Relaxed crystal structures

Tl2VBr5 (Cmcm), relaxed in r2SCAN+U+rVV10:
{"group": "Cmcm", "cell": {"a": 11.432, "b": 8.936, "c": 10.033}, "sites": [["Tl", "8g", 0.2294, 0.2471, 0.25], ["V", "4a", 0, 0, 0], ["Br", "4c", 0, 0.9144, 0.25], ["Br", "8e", 0.2225, 0, 0], ["Br", "8f", 0, 0.2739, 0.055]]}

TlVMoBr6 (Cm), relaxed in r2SCAN+U+rVV10:
{"group": "Cm", "cell": {"a": 12.348, "b": 7.377, "c": 6.438, "beta": 103.3}, "sites": [["Tl", "2a", 0, 0, 0], ["V", "2a", 0.356, 0, 0.2757], ["Mo", "2a", 0.3572, 0, 0.775], ["Br", "2a", 0.1847, 0, 0.4522], ["Br", "2a", 0.5284, 0, 0.1028], ["Br", "4b", 0.2679, 0.2424, 0.9831], ["Br", "4b", 0.4447, 0.2432, 0.5665]]}

VSBr3 (P2/c), relaxed in r2SCAN+U+rVV10:
{"group": "P2/c", "cell": {"a": 6.603, "b": 6.606, "c": 12.342, "beta": 98.78}, "sites": [["V", "4g", 0.9189, 0.6344, 0.355], ["S", "4g", 0.1374, 0.8846, 0.296], ["Br", "4g", 0.2485, 0.4231, 0.3004], ["Br", "4g", 0.1516, 0.6907, 0.5363], ["Br", "4g", 0.638, 0.7995, 0.4183]]}

Tl2V2HBr5 (Cm), relaxed in r2SCAN+U+rVV10:
{"group": "Cm", "cell": {"a": 12.041, "b": 7.338, "c": 6.044, "beta": 99.1}, "sites": [["Tl", "2a", 0.645, 0, 0.49], ["Tl", "2a", 0.3358, 0, -0.058], ["V", "2a", 0.0038, 0, 0.2651], ["V", "2a", 0.0032, 0, 0.7255], ["H", "2a", 0.1084, 0, 0.5307], ["Br", "4b", 0.8979, 0.2546, 0.4619], ["Br", "2a", 0.8327, 0, 0.9398], ["Br", "4b", 0.0971, 0.2415, 0.0256]]}

Tl2V2Br5F (P-1), relaxed in r2SCAN+U+rVV10:
{"group": "P-1", "cell": {"a": 7.053, "b": 7.308, "c": 12.18, "alpha": 92.74, "beta": 85.25, "gamma": 120.9}, "sites": [["Tl", "2i", 0.2879, 0.5951, 0.1298], ["Tl", "2i", 0.6453, 0.3431, 0.3554], ["V", "1a", 0, 0, 0], ["V", "1b", 0, 0, 0.5], ["V", "2i", 0.9515, 0.9931, 0.2427], ["F", "2i", 0.2006, 0.1526, 0.126], ["Br", "2i", 0.732, 0.1041, 0.1177], ["Br", "2i", 0.7969, 0.6432, 0.1164], ["Br", "2i", 0.6324, 0.8003, 0.3988], ["Br", "2i", 0.11, 0.3293, 0.3733], ["Br", "2i", 0.1798, 0.8689, 0.3414]]}
